Relaxed point defects in Ag2InGaSe4 (I-4)

Each is one defect in a periodic cell, named by the atoms that it adds and removes. Nearby atoms may have rearranged, and its site needn't be the most stable one. Unless it was free, the lattice is the bulk crystal's, which may come from another functional.

One Se vacancy (Ag12Ga6In6Se23, charge +2), relaxed in r2SCAN:
47
Lattice="3.0392 -9.1177 -5.7269 3.0392 9.1177 -5.7269 9.1177 -3.0392 5.7269" pbc="T T T"
Ag 6.043 -3.025 -8.657
Se 10.523 -1.344 -7.258
Se 7.644 1.47 -7.28
Se 7.699 -4.6 -7.158
Se 4.506 -1.38 -7.223
Se 4.442 4.69 -7.222
Ag 3.121 -3.065 -5.764
In 6.155 0.009 -5.766
In 6.047 -6.101 -5.742
Ag 9.281 -2.99 -5.659
Ag 3.36 2.923 -5.651
Se 7.481 -1.641 -4.265
Se 10.693 1.607 -4.262
Se 7.42 4.478 -4.342
Se 4.665 7.711 -4.256
Se 7.501 -7.646 -4.228
Se 4.694 -4.48 -4.227
Se 13.548 -1.587 -4.23
Se 10.847 -4.464 -4.15
Se 4.703 1.404 -4.035
Ga 5.606 3.418 -3.272
Ag 9.478 -0.426 -3.234
Ga 6.048 -9.053 -2.883
Ag 2.986 -6.014 -2.926
Ag 9.116 -6.042 -2.866
Ga 6.092 -3.054 -2.876
Ga 12.128 2.995 -2.886
Ga 12.176 -2.955 -2.77
Ag 2.758 -0.048 -2.784
Se 10.572 4.44 -1.688
Se 4.631 -1.582 -1.621
Se 10.713 -7.665 -1.51
Se 7.53 -4.417 -1.512
Se 10.8 -1.592 -1.362
Se 1.33 1.613 -1.397
Ag 6.093 -6.073 -0.085
In 3.023 -2.934 -0.114
In 9.119 -9.093 -0.023
In 9.155 -3.083 0.006
Ag 11.965 5.921 -0.007
Ag 5.728 -0.488 0.418
In 9.829 3.459 0.538
Se 10.519 -4.748 1.457
Se 7.811 -1.454 1.515
Se 10.644 1.256 1.501
Ag 5.919 -2.891 2.678
Ga 9.099 0.017 2.946

One Se vacancy (Ag12Ga6In6Se23, charge -2), loosely relaxed in r2SCAN:
47
Lattice="3.0392 -9.1177 -5.7269 3.0392 9.1177 -5.7269 9.1177 -3.0392 5.7269" pbc="T T T"
Ag 6.307 -3.036 -8.472
Ag 6.064 3.011 -8.538
Se 4.477 -1.436 -7.296
Se 10.576 -1.445 -7.266
Se 7.726 -4.813 -7.177
Se 7.75 1.398 -7.207
Se 4.522 4.76 -7.22
In 5.977 0.055 -5.783
In 6.039 -6.031 -5.68
Ag 9.072 -3.059 -5.715
In 12.13 -0.006 -5.736
Se 4.459 1.596 -4.414
Se 7.544 -7.727 -4.348
Se 10.807 -4.469 -4.298
Se 4.629 -4.407 -4.159
Se 13.547 -1.593 -4.207
Se 7.414 -1.544 -4.247
Se 10.726 1.632 -4.231
Se 4.711 7.716 -4.241
Se 7.361 4.358 -4.059
Ag 9.149 -6.064 -3.004
Ag 9.255 -0.188 -3.022
Ga 6.152 -9.096 -2.902
Ga 12.102 -3.065 -2.888
Ga 6.055 -2.963 -2.8
Ag 3.119 -0.047 -2.805
Ga 12.104 3.092 -2.794
Ga 6.084 2.432 -2.634
Se 10.705 -7.724 -1.492
Se 7.531 -4.428 -1.53
Se 10.552 4.284 -1.455
Se 10.752 -1.624 -1.426
Se 1.39 1.562 -1.4
Se 4.816 -1.512 -1.321
Ag 6.724 0.74 -0.728
In 8.805 2.504 -0.102
Ag 12.097 -6.017 -0.001
In 9.052 -2.98 0.037
Ag 12.04 0.27 0.032
Ag 11.996 5.922 -0.043
Ag 6.006 -5.912 0.072
In 3.169 -3.061 0.098
Se 7.654 -1.248 1.39
Se 10.46 -4.591 1.543
Se 10.57 1.528 1.757
Ag 6.197 -3.115 2.677
Ga 9.181 -0.027 2.903

One Se vacancy (Ag12Ga6In6Se23, charge +1, atomic moments summing to 0.7 μB), relaxed in r2SCAN:
47
Lattice="3.0392 -9.1177 -5.7269 3.0392 9.1177 -5.7269 9.1177 -3.0392 5.7269" pbc="T T T"
Ag 6.062 -3.076 -8.616
Se 10.527 -1.365 -7.279
Se 7.65 1.462 -7.284
Se 4.496 -1.368 -7.226
Se 4.418 4.715 -7.245
Se 7.71 -4.618 -7.139
Ag 3.155 -3.102 -5.796
In 6.148 0.003 -5.775
In 6.048 -6.115 -5.745
Ag 9.285 -2.977 -5.646
Ag 3.424 3 -5.518
Se 7.364 4.472 -4.367
Se 7.485 -1.633 -4.259
Se 10.697 1.581 -4.297
Se 4.676 7.714 -4.266
Se 7.516 -7.637 -4.21
Se 4.696 -4.501 -4.211
Se 13.543 -1.604 -4.234
Se 10.811 -4.438 -4.132
Se 4.722 1.34 -3.99
Ga 5.448 3.486 -3.392
Ag 9.501 -0.445 -3.208
Ga 6.056 -9.065 -2.895
Ag 2.952 -6.025 -2.907
Ga 6.098 -3.057 -2.88
Ag 9.146 -6.032 -2.841
Ga 12.123 -2.943 -2.77
Ag 2.71 -0.054 -2.793
Se 10.507 4.394 -1.799
Se 4.631 -1.572 -1.643
Se 10.726 -7.706 -1.517
Se 7.529 -4.408 -1.497
Se 10.85 -1.54 -1.304
Se 1.31 1.568 -1.342
Ag 6.085 -6.067 -0.071
In 3.021 -2.923 -0.14
Ag 11.905 5.86 -0.066
In 9.126 -9.12 -0.038
In 9.167 -3.054 0.005
Ag 5.728 -0.461 0.388
In 10.102 3.702 0.745
Se 10.542 -4.764 1.399
Se 7.79 -1.457 1.501
Se 10.606 1.22 1.517
Ag 5.916 -2.923 2.654
Ga 9.062 -6.088 2.789
Ga 9.128 -0.025 2.936

One Se vacancy (Ag12Ga6In6Se23, charge -1, atomic moments summing to 0.7 μB), loosely relaxed in r2SCAN:
47
Lattice="3.0392 -9.1177 -5.7269 3.0392 9.1177 -5.7269 9.1177 -3.0392 5.7269" pbc="T T T"
Ag 6.169 -3.055 -8.566
Ag 6.05 3.003 -8.555
Se 10.577 -1.432 -7.276
Se 7.663 -4.748 -7.183
Se 4.482 -1.443 -7.242
Se 7.734 1.404 -7.216
Se 4.522 4.735 -7.193
In 6.03 0.039 -5.75
In 5.999 -6.046 -5.679
Ag 9.095 -3.034 -5.729
In 12.143 -0.019 -5.738
Ag 3.037 3.171 -5.655
Ag 9.038 3.168 -5.664
In 6.193 6.049 -5.616
Se 7.513 -7.736 -4.371
Se 10.761 -4.498 -4.282
Se 4.618 -4.412 -4.155
Se 7.435 -1.576 -4.22
Se 13.544 -1.628 -4.221
Se 4.61 1.586 -4.242
Se 10.737 1.621 -4.238
Se 4.693 7.698 -4.236
Se 7.405 4.359 -4.015
Ag 9.374 -0.287 -3.078
Ag 9.103 -6.114 -2.98
Ga 6.13 -9.101 -2.9
Ga 12.132 -3.107 -2.888
Ga 6.053 -2.988 -2.784
Ag 3.114 -0.066 -2.788
Ga 12.114 3.058 -2.793
Ga 6.101 2.654 -2.535
Se 10.703 -7.713 -1.496
Se 7.52 -4.455 -1.515
Se 1.375 1.595 -1.47
Se 10.552 4.318 -1.486
Se 10.798 -1.675 -1.41
Se 4.809 -1.53 -1.309
Ag 6.713 0.832 -0.667
In 8.792 2.659 -0.16
Ag 12.041 5.956 -0.053
Ag 12.083 -6.022 0.029
In 9.045 -2.995 0.028
Se 7.626 -1.191 1.302
Se 10.45 -4.588 1.567
Se 10.51 1.485 1.582
Ag 6.2 -3.019 2.678
Ga 9.126 -0.005 2.854

One Ga vacancy (Ag12Ga5In6Se24, charge -3), relaxed in r2SCAN:
47
Lattice="3.0392 -9.1177 -5.7269 3.0392 9.1177 -5.7269 9.1177 -3.0392 5.7269" pbc="T T T"
Ag 6.032 3.01 -8.467
Ag 6.271 -3.108 -8.38
Se 4.493 -1.427 -7.291
Se 10.546 -1.428 -7.239
Se 7.707 1.382 -7.165
Se 4.456 4.717 -7.148
Ag 8.907 -3.13 -5.878
In 6.123 -5.946 -5.764
Ag 3.074 -3.044 -5.74
In 12.11 0.003 -5.734
In 5.955 0.052 -5.661
Ag 3.125 2.885 -5.612
Ag 9.009 3.213 -5.614
Se 7.46 -7.71 -4.277
Se 10.772 -4.468 -4.336
Se 7.484 -1.609 -4.248
Se 13.544 -1.594 -4.225
Se 10.735 1.617 -4.225
Se 4.693 7.686 -4.228
Se 4.637 -4.482 -4.147
Se 4.84 1.668 -4.113
Se 7.312 4.431 -4.106
Ag 3.047 0.143 -3.079
Ag 9.119 -6.069 -2.984
Ga 6.073 -9.1 -2.863
Ga 12.134 -3.091 -2.907
Ga 6.064 -2.982 -2.859
Ga 12.152 3.027 -2.829
Ag 9.022 0.04 -2.692
Se 7.469 1.793 -1.634
Se 4.729 4.203 -1.612
Se 10.707 -7.72 -1.516
Se 7.508 -4.445 -1.528
Se 10.736 -1.659 -1.522
Se 4.63 -1.559 -1.538
Se 1.425 1.639 -1.452
Se 10.699 4.424 -1.499
Ag 6.254 0.092 -0.131
In 9.096 2.857 -0.059
In 9.106 -3.039 -0.015
Ag 12.147 6.039 -0.003
In 3.193 -3.056 0.062
Se 10.511 -4.648 1.499
Se 7.722 -1.429 1.511
Se 10.585 1.434 1.564
Ag 6.028 -3.128 2.664
Ga 9.162 -0.006 2.876

One Ga vacancy (Ag12Ga5In6Se24, charge -2, atomic moments summing to 0.7 μB), relaxed in r2SCAN:
47
Lattice="3.0392 -9.1177 -5.7269 3.0392 9.1177 -5.7269 9.1177 -3.0392 5.7269" pbc="T T T"
Ag 6.031 3.02 -8.466
Ag 6.244 -3.112 -8.441
Se 4.487 -1.434 -7.285
Se 10.554 -1.432 -7.257
Se 7.713 1.393 -7.165
Se 4.448 4.704 -7.134
Ag 8.937 -3.103 -5.851
In 6.12 -5.963 -5.759
Ag 3.062 -3.045 -5.732
In 12.114 -0.008 -5.737
In 5.956 0.059 -5.687
Ag 3.041 9.081 -5.728
Ag 3.128 2.88 -5.585
Ag 9.001 3.222 -5.604
Se 7.463 -7.71 -4.278
Se 10.753 -4.453 -4.311
Se 4.635 -4.492 -4.162
Se 7.465 -1.602 -4.249
Se 13.553 -1.596 -4.222
Se 10.738 1.627 -4.236
Se 4.69 7.674 -4.226
Se 4.864 1.676 -4.107
Se 7.322 4.436 -4.08
Ag 3.069 0.146 -3.073
Ag 9.114 -6.077 -2.964
Ga 6.07 -9.097 -2.862
Ga 12.141 -3.074 -2.895
Ga 6.059 -3.003 -2.867
Ag 9.047 0.025 -2.781
Ga 12.158 3.021 -2.831
Se 4.618 -1.571 -1.552
Se 7.46 1.733 -1.61
Se 4.734 4.247 -1.591
Se 10.707 -7.719 -1.512
Se 7.502 -4.449 -1.526
Se 10.734 -1.641 -1.51
Se 1.433 1.636 -1.468
Se 10.701 4.428 -1.498
Ag 6.216 0.056 -0.101
In 9.069 2.915 -0.051
In 9.112 -3.051 -0.021
In 3.185 -3.068 0.055
Se 10.515 -4.643 1.512
Se 7.726 -1.424 1.495
Se 10.571 1.435 1.54
Ag 6.072 -3.131 2.663
Ga 9.155 0.002 2.879

One In vacancy (Ag12Ga6In5Se24, charge -3), relaxed in r2SCAN:
47
Lattice="3.0392 -9.1177 -5.7269 3.0392 9.1177 -5.7269 9.1177 -3.0392 5.7269" pbc="T T T"
Ag 6.086 0.001 -11.394
Ag 5.901 -2.887 -8.425
Ag 6.261 2.887 -8.438
Se 10.571 -1.395 -7.254
Se 7.685 -4.601 -7.211
Se 4.475 4.631 -7.218
Se 7.584 1.12 -7.079
Se 4.572 -1.139 -7.046
Ag 3.205 -2.973 -5.869
Ag 8.959 2.922 -5.871
In 6.082 -6.023 -5.734
In 12.141 -0.025 -5.702
Ag 9.031 -2.856 -5.57
Ag 3.098 2.914 -5.577
Se 7.202 -1.507 -4.373
Se 4.911 1.525 -4.387
Se 7.505 -7.683 -4.281
Se 10.746 -4.437 -4.266
Se 4.65 -4.506 -4.184
Se 13.549 -1.587 -4.179
Se 10.729 1.614 -4.23
Se 7.477 4.465 -4.226
Se 4.7 7.66 -4.193
Ag 9.005 -0.196 -3.051
Ag 3.164 0.167 -3.045
Ag 9.112 -6.045 -2.887
Ga 6.18 -3.014 -2.929
Ga 5.934 3.026 -2.928
Ag 9.11 6.057 -2.874
Ga 6.04 -9.009 -2.818
Ga 12.208 -3.135 -2.78
Se 4.619 -1.672 -1.553
Se 7.528 1.66 -1.586
Se 10.727 -7.711 -1.479
Se 10.704 -1.618 -1.53
Se 1.448 1.63 -1.512
Se 10.746 4.421 -1.491
Se 7.492 -4.468 -1.445
Ag 6.1 -0.014 -0.112
In 9.159 -3.054 -0.014
In 3.046 -3.039 -0.004
In 9.073 3.02 -0.018
Se 10.566 -4.659 1.503
Se 7.73 -1.429 1.489
Se 10.53 1.46 1.515
Ga 9.152 -6.109 2.858
Ga 9.126 0.013 2.871

One In vacancy (Ag12Ga6In5Se24, charge -2, atomic moments summing to 0.7 μB), relaxed in r2SCAN:
47
Lattice="3.0392 -9.1177 -5.7269 3.0392 9.1177 -5.7269 9.1177 -3.0392 5.7269" pbc="T T T"
Ag 6.094 0.002 -11.388
Ag 6.231 2.914 -8.461
Ag 5.897 -2.879 -8.414
Se 7.673 -4.612 -7.233
Se 10.551 -1.393 -7.249
Se 4.473 4.628 -7.22
Se 7.577 1.153 -7.107
Se 4.572 -1.121 -7.045
Ag 3.227 -2.974 -5.877
Ag 8.995 2.899 -5.874
In 6.089 -6.041 -5.738
In 12.15 -0.027 -5.715
In 6.077 6.068 -5.72
Ag 9.019 -2.878 -5.61
Ag 3.064 2.93 -5.61
Se 4.864 1.518 -4.378
Se 7.505 -7.688 -4.277
Se 10.729 -4.447 -4.271
Se 7.297 -1.483 -4.285
Se 4.661 -4.497 -4.194
Se 13.545 -1.593 -4.182
Se 10.743 1.625 -4.238
Se 7.485 4.446 -4.239
Se 4.693 7.652 -4.188
Ag 9.087 -0.125 -2.986
Ag 3.138 0.147 -3.017
Ag 9.119 -6.064 -2.878
Ga 6.134 -3.004 -2.908
Ga 5.959 3.019 -2.932
Ag 9.098 6.059 -2.875
Ga 6.035 -9.016 -2.833
Ga 12.207 -3.148 -2.808
Se 7.521 1.651 -1.575
Se 10.737 -7.71 -1.48
Se 7.482 -4.471 -1.471
Se 4.603 -1.661 -1.541
Se 10.714 -1.641 -1.523
Se 1.445 1.625 -1.509
Se 10.747 4.437 -1.496
Ag 6.094 -0.015 -0.099
In 9.136 -3.066 -0.008
In 9.087 3.028 -0.027
Se 10.569 -4.669 1.486
Se 7.722 -1.434 1.49
Se 10.535 1.465 1.522
Ga 9.155 -6.091 2.861
Ga 9.125 0.007 2.868

One interstitial Se atom (Ag12Ga6In6Se25, charge -2), loosely relaxed in r2SCAN:
49
Lattice="3.0392 -9.1177 -5.7269 3.0392 9.1177 -5.7269 9.1177 -3.0392 5.7269" pbc="T T T"
Ag 5.793 3.158 -8.683
Ag 6.073 -2.991 -8.607
Ga 9.259 -0.095 -8.376
Se 7.434 1.565 -7.45
Se 7.706 -4.655 -7.263
Se 4.51 -1.327 -7.273
Se 4.437 4.805 -7.183
Se 9.511 -0.631 -5.989
Ag 9.3 -3.171 -5.833
Ag 9.168 2.795 -5.845
In 6.035 -5.904 -5.662
In 6.187 0.044 -5.746
In 6.027 6.069 -5.559
Se 13.571 -1.58 -4.472
Se 7.372 4.184 -4.362
Se 10.86 -4.564 -4.293
Se 11.046 1.696 -4.325
Se 7.36 -7.508 -4.2
Se 4.54 -4.398 -4.176
Se 4.599 1.508 -4.228
Se 7.292 -1.71 -4.106
Se 4.702 7.745 -4.115
Ag 9.155 0.168 -3.191
Ga 12.283 -3.026 -3.048
Ag 9.147 -6.087 -2.882
Ga 5.997 2.916 -2.853
Ga 5.959 -3.074 -2.715
Ag 3.09 -0.049 -2.708
Ag 8.757 5.445 -2.591
Se 10.792 -1.614 -1.803
Se 10.84 -7.714 -1.597
Se 7.529 -4.456 -1.453
Se 7.514 1.533 -1.536
Se 1.538 1.766 -1.54
Se 10.838 4.498 -1.451
Se 4.62 -1.664 -1.287
In 9.05 -9.381 -0.483
In 9.356 -3.047 -0.175
Ag 12.209 -0.125 -0.16
Ag 12.177 -6.037 -0.128
In 9.191 2.963 -0.114
Ag 0.227 0.084 -0.018
Ag 6.042 0.068 0.191
Se 8.073 -1.404 1.268
Se 10.702 1.465 1.386
Se 10.679 -4.576 1.475
Ga 9.253 0.058 2.721
Ga 9.183 -5.954 2.797
Se 5.384 -1.201 2.815

One interstitial Se atom (Ag12Ga6In6Se25, charge -1, atomic moments summing to 0.7 μB), loosely relaxed in r2SCAN:
49
Lattice="3.0392 -9.1177 -5.7269 3.0392 9.1177 -5.7269 9.1177 -3.0392 5.7269" pbc="T T T"
Ag 6.054 -2.986 -8.665
Ag 5.871 3.145 -8.673
Ga 9.215 -0.002 -8.431
Se 7.508 1.553 -7.398
Se 4.506 -1.329 -7.312
Se 4.457 4.776 -7.197
Se 9.652 -0.813 -6.111
Ag 9.376 -3.343 -5.946
Ag 3.104 -2.923 -5.781
In 6.132 0.04 -5.773
Ag 9.191 2.851 -5.822
In 6.043 -5.912 -5.681
In 6.057 6.075 -5.613
Se 13.594 -1.593 -4.411
Se 7.366 4.195 -4.371
Se 10.863 -4.594 -4.269
Se 10.981 1.673 -4.296
Se 7.399 -7.523 -4.221
Se 4.575 -4.39 -4.178
Se 7.327 -1.728 -4.238
Se 4.581 1.494 -4.247
Se 4.739 7.733 -4.13
Ag 9.086 0.079 -3.304
Ga 12.229 -3.011 -3.022
Ag 9.096 -6.031 -2.863
Ga 5.994 2.891 -2.881
Ga 5.976 -3.014 -2.751
Se 8.493 -10.299 -2.746
Ag 3.042 -0.043 -2.72
Ag 8.796 5.432 -2.647
Se 10.733 -1.602 -1.765
Se 10.845 -7.604 -1.556
Se 7.523 1.514 -1.572
Se 4.634 4.435 -1.601
Se 7.499 -4.408 -1.459
Se 1.498 1.766 -1.515
Se 10.832 4.464 -1.437
Se 4.642 -1.611 -1.317
In 9.159 -9.219 -0.311
Ag 12.202 -0.128 -0.162
In 9.268 -3.006 -0.135
In 9.176 2.935 -0.112
Ag 0.207 0.052 -0.009
Ag 6.094 0.065 0.207
Se 7.962 -1.407 1.409
Se 10.669 1.423 1.387
Se 10.609 -4.561 1.481
Ga 9.177 -5.983 2.823
Ga 9.215 0.103 2.792

One interstitial Ag atom (Ag13Ga6In6Se24, charge +1), relaxed in r2SCAN:
49
Lattice="3.0392 -9.1177 -5.7269 3.0392 9.1177 -5.7269 9.1177 -3.0392 5.7269" pbc="T T T"
Ag 6.073 -0.015 -11.43
Ag 5.957 -2.908 -8.713
Ga 9.077 -0.07 -8.495
Se 7.573 -4.69 -7.327
Se 4.464 -1.401 -7.166
Se 10.54 -1.448 -7.174
Se 7.668 1.399 -7.215
Se 4.483 4.699 -7.228
In 5.914 -6.077 -5.72
Ag 9.117 -3.17 -5.721
In 6.105 -0.015 -5.7
In 12.143 -0.014 -5.695
Ag 3.108 3.037 -5.736
Ag 9.122 -6.082 -5.608
Se 7.499 4.502 -4.252
Se 7.36 -7.682 -4.189
Se 10.88 -4.493 -4.169
Se 4.634 -4.427 -4.195
Se 7.506 -1.654 -4.246
Se 13.575 -1.603 -4.203
Se 4.677 1.572 -4.218
Se 10.758 1.628 -4.228
Se 4.688 7.68 -4.229
Ag 9.226 -0.126 -2.998
Ga 6.086 3.053 -2.961
Ag 3.031 -6.068 -2.862
Ag 3.024 -0.016 -2.859
Ag 9.104 -6.082 -2.787
Ga 6.082 -3.019 -2.845
Ga 12.212 -2.975 -2.766
Se 7.628 1.651 -1.617
Se 10.704 -7.738 -1.487
Se 7.499 -4.432 -1.49
Se 4.673 -1.595 -1.493
Se 1.38 1.602 -1.529
Se 10.746 4.491 -1.546
Se 10.73 -1.627 -1.446
Ag 6.074 -6.088 -0.012
Ag 12.111 -6.085 -0.001
In 3.06 -3.013 -0.026
In 9.088 -3.031 0.023
Ag 6.082 0.124 -0.028
In 9.271 3.042 -0.006
Se 10.514 -4.627 1.499
Se 7.669 -1.388 1.466
Se 10.555 1.381 1.51
Ag 6.071 -2.997 2.833
Ga 9.135 -6.064 2.861
Ga 9.08 -0.007 2.859

One interstitial Ga atom (Ag12Ga7In6Se24, charge +3), loosely relaxed in r2SCAN:
49
Lattice="3.0392 -9.1177 -5.7269 3.0392 9.1177 -5.7269 9.1177 -3.0392 5.7269" pbc="T T T"
Ag 6.374 -3.118 -8.633
Ga 9.082 -0.026 -8.561
Se 4.516 -1.325 -7.343
Se 7.58 1.368 -7.274
Se 7.697 -4.769 -7.155
Se 10.589 -1.424 -7.248
Se 4.421 4.737 -7.201
Ag 8.994 -2.943 -5.881
Ag 3.248 2.892 -5.874
Ag 3.104 -3.038 -5.816
In 6.035 -6.136 -5.686
In 6.194 0.033 -5.555
In 11.927 0.012 -5.573
Se 4.644 -4.475 -4.254
Se 4.665 7.73 -4.273
Se 7.444 -7.743 -4.215
Se 10.877 -4.51 -4.183
Se 7.531 -1.66 -4.163
Se 13.574 -1.485 -4.248
Se 4.622 1.542 -4.163
Se 10.634 1.741 -4.236
Se 7.438 4.453 -4.234
Ag 9.053 -6.147 -2.906
Ga 6.056 -3.085 -2.855
Ag 3.016 -0.153 -2.884
Ag 9.107 0.07 -2.892
Ga 6.055 3.025 -2.885
Ag 9.082 6.022 -2.926
Ag 2.998 -5.96 -2.82
Ga 12.177 -2.791 -2.83
Ga 12.065 -6.065 -2.703
Se 7.502 -4.515 -1.55
Se 10.795 4.541 -1.558
Se 10.722 -7.856 -1.536
Se 4.657 -1.677 -1.505
Se 10.641 -1.571 -1.471
Se 1.485 1.549 -1.537
Se 7.432 1.58 -1.505
In 9.133 3.062 -0.329
Ag 5.93 -6.052 -0.127
Ag 12.143 -12.083 0.02
In 9.077 -3.123 -0.037
In 3.039 -3.021 0.008
Ag 6.013 -0.04 0.01
Se 10.544 -4.702 1.409
Se 7.672 -1.502 1.427
Se 10.366 1.581 1.62
Ga 9.129 -6.056 2.821
Ga 9.106 -0.246 2.837

One interstitial Ga atom (Ag12Ga7In6Se24, charge +2, atomic moments summing to 0.7 μB), loosely relaxed in r2SCAN:
49
Lattice="3.0392 -9.1177 -5.7269 3.0392 9.1177 -5.7269 9.1177 -3.0392 5.7269" pbc="T T T"
Ag 6.052 -3.017 -8.614
Ga 8.945 0.22 -8.514
Se 4.488 -1.364 -7.257
Se 7.668 -4.642 -7.24
Se 10.465 -1.258 -7.249
Se 4.507 4.638 -7.193
Se 7.615 1.578 -7.105
Ag 3.071 -3.002 -5.77
Ag 9.136 -3.042 -5.786
Ag 3.054 -9.026 -5.69
In 6.057 -6.002 -5.737
In 6.053 0.016 -5.707
Ag 3.053 3.034 -5.696
Se 10.773 -4.401 -4.256
Se 7.527 -1.589 -4.273
Se 4.666 -4.424 -4.228
Se 13.558 -1.553 -4.237
Se 4.659 1.606 -4.19
Se 10.743 1.605 -4.189
Se 7.357 4.488 -4.207
Se 4.648 7.771 -4.169
Se 7.438 -7.568 -4.139
Ag 3.03 -6.038 -2.911
Ag 9.165 -5.963 -2.875
Ga 6.121 -3.014 -2.915
Ga 12.175 -2.988 -2.867
Ag 3.014 -0.005 -2.9
Ag 9.089 -0.002 -2.856
Ga 6.025 2.981 -2.763
Ga 12.208 2.974 -2.841
Se 10.717 -7.663 -1.526
Se 7.497 -4.429 -1.505
Se 4.669 -1.597 -1.548
Se 10.741 -1.596 -1.502
Se 1.469 1.634 -1.484
Se 7.489 1.59 -1.437
Se 10.857 4.329 -1.357
In 9.209 -3.111 -0.078
In 2.962 -2.928 -0.054
In 9.161 -9.04 0.015
Ag 6.136 -5.967 0.127
Ag 5.974 0.067 0.087
In 9.091 3.012 0.065
Se 10.538 -4.68 1.513
Se 7.81 -1.47 1.521
Se 10.526 1.41 1.521
Ga 5.108 -1.691 1.806
Ag 6.571 -3.731 2.428
Ga 9.169 0.042 2.96

One interstitial In atom (Ag12Ga6In7Se24, charge +3), relaxed in r2SCAN:
49
Lattice="3.0392 -9.1177 -5.7269 3.0392 9.1177 -5.7269 9.1177 -3.0392 5.7269" pbc="T T T"
Ag 6.096 -2.967 -8.662
Ga 8.94 0.286 -8.416
Se 4.519 -1.383 -7.264
Se 4.376 4.472 -7.317
Se 7.655 -4.599 -7.217
Se 10.447 -1.257 -7.237
Se 7.565 1.601 -7.045
In 5.81 5.999 -5.934
Ag 3.087 -2.998 -5.771
Ag 3.134 -9.104 -5.688
In 6.025 -5.956 -5.726
Ag 9.09 -3.016 -5.72
In 6.015 0.001 -5.657
Ag 3.006 2.972 -5.627
Se 10.778 -4.394 -4.271
Se 13.578 -1.623 -4.287
Se 10.722 1.591 -4.255
Se 4.659 -4.392 -4.171
Se 7.497 -1.571 -4.2
Se 7.317 4.568 -4.238
Se 4.805 7.744 -4.19
Se 7.421 -7.551 -4.117
Se 4.646 1.6 -4.126
Ag 3.053 -6.117 -2.995
Ag 9.201 -5.966 -2.898
Ga 12.196 -3.016 -2.871
Ag 9.166 -0.043 -2.867
Ga 12.166 2.961 -2.899
Ga 6.151 -3.031 -2.834
Ag 3.034 -0.023 -2.787
Ga 5.998 3.031 -2.738
Se 10.719 -7.646 -1.519
Se 7.539 -4.461 -1.478
Se 10.766 -1.629 -1.501
Se 1.455 1.662 -1.471
Se 7.556 1.655 -1.524
Se 4.655 -1.658 -1.351
Se 10.87 4.344 -1.406
In 9.251 -3.129 -0.058
In 9.198 -9.062 0.011
Ag 6.065 0.28 0.073
In 9.116 3.044 0.05
Ag 6.106 -5.914 0.153
Se 7.793 -1.427 1.46
Se 10.529 1.437 1.526
Se 10.582 -4.681 1.557
In 4.946 -1.66 1.657
Ag 6.634 -3.727 2.334
Ga 9.159 0.068 2.961

One interstitial In atom (Ag12Ga6In7Se24, charge +1), relaxed in r2SCAN:
49
Lattice="3.0392 -9.1177 -5.7269 3.0392 9.1177 -5.7269 9.1177 -3.0392 5.7269" pbc="T T T"
Ag 6.027 -3.201 -8.55
Ga 8.977 -0.142 -8.538
Se 4.493 -1.459 -7.239
Se 10.517 -1.471 -7.247
Se 7.648 1.346 -7.207
Se 4.51 4.656 -7.218
Ag 8.861 -2.969 -5.817
Ag 3.066 3.02 -5.78
In 6.028 -6.119 -5.745
Ag 15.132 -3.096 -5.682
In 12.124 -0.158 -5.657
In 6.043 -0.029 -5.711
Ag 9.107 2.894 -5.701
In 6.058 6.05 -5.671
Se 11.214 -3.969 -4.704
Se 7.253 -7.871 -4.264
Se 4.706 -4.422 -4.283
Se 7.458 -1.579 -4.15
Se 4.652 1.582 -4.241
Se 10.821 1.581 -4.249
Se 7.512 4.42 -4.248
Se 4.561 7.551 -4.175
Se 13.763 -1.477 -4.131
In 9.846 -7.036 -3.827
Ag 9.152 -4.368 -3.318
Ag 3.091 -0.074 -2.911
Ag 9.237 -0.022 -2.914
Ga 6.116 2.968 -2.912
Ag 3.2 -5.949 -2.808
Ga 6.025 -3.023 -2.824
Ga 12.359 -2.941 -2.838
Ag 9.112 5.979 -2.816
Se 7.557 1.543 -1.595
Se 7.461 -4.467 -1.48
Se 10.752 -1.686 -1.514
Se 1.483 1.459 -1.473
Se 4.662 4.316 -1.506
Se 10.764 4.349 -1.506
Se 10.802 -7.937 -1.385
Se 4.617 -1.654 -1.448
Ag 12.119 -6.085 -0.059
In 9.137 -3.066 0.016
Ag 6.124 -0.032 -0.009
In 9.169 2.899 -0.019
Se 10.548 -4.676 1.479
Se 7.693 -1.516 1.538
Se 10.525 1.283 1.538
Ga 9.179 -6.111 2.859
Ga 9.183 -0.196 2.929

One interstitial In atom (Ag12Ga6In7Se24, charge +2, atomic moments summing to 0.7 μB), relaxed in r2SCAN:
49
Lattice="3.0392 -9.1177 -5.7269 3.0392 9.1177 -5.7269 9.1177 -3.0392 5.7269" pbc="T T T"
Ag 6.057 -0.065 -11.41
Ag 6.064 -3.173 -8.561
Ga 8.988 -0.153 -8.509
Se 10.556 -1.47 -7.252
Se 7.732 -4.741 -7.21
Se 4.527 -1.453 -7.245
Se 7.642 1.348 -7.227
Se 4.511 4.636 -7.22
In 6.018 -6.034 -5.768
Ag 8.963 -2.955 -5.756
Ag 3.08 2.975 -5.78
In 12.105 -0.093 -5.683
In 6.06 -0.024 -5.699
Ag 9.077 2.866 -5.69
In 6.074 6.034 -5.688
Se 11.167 -4.209 -4.607
Se 7.235 -7.849 -4.296
Se 4.661 -4.423 -4.26
Se 13.692 -1.526 -4.203
Se 4.664 1.572 -4.212
Se 10.803 1.591 -4.225
Se 7.512 4.409 -4.241
Se 4.6 7.566 -4.194
Se 7.465 -1.592 -4.142
In 9.728 -7.028 -3.78
Ag 9.087 -4.39 -3.258
Ag 3.066 -0.059 -2.886
Ag 9.198 -0.009 -2.886
Ga 6.1 2.992 -2.893
Ag 9.109 5.974 -2.85
Ag 3.136 -6.011 -2.847
Ga 5.993 -3.002 -2.822
Ga 12.344 -2.977 -2.834
Se 10.809 4.395 -1.553
Se 10.803 -7.876 -1.472
Se 10.738 -1.703 -1.54
Se 1.48 1.508 -1.462
Se 7.53 1.558 -1.527
Se 7.395 -4.458 -1.444
Se 4.619 -1.62 -1.433
Ag 12.138 -6.062 -0.072
In 9.316 2.85 -0.139
In 9.135 -3.08 0.008
Ag 6.132 -0.032 0.053
Se 10.564 -4.67 1.469
Se 7.707 -1.517 1.537
Se 10.562 1.3 1.522
Ga 9.215 -6.118 2.844
Ga 9.212 -0.187 2.88
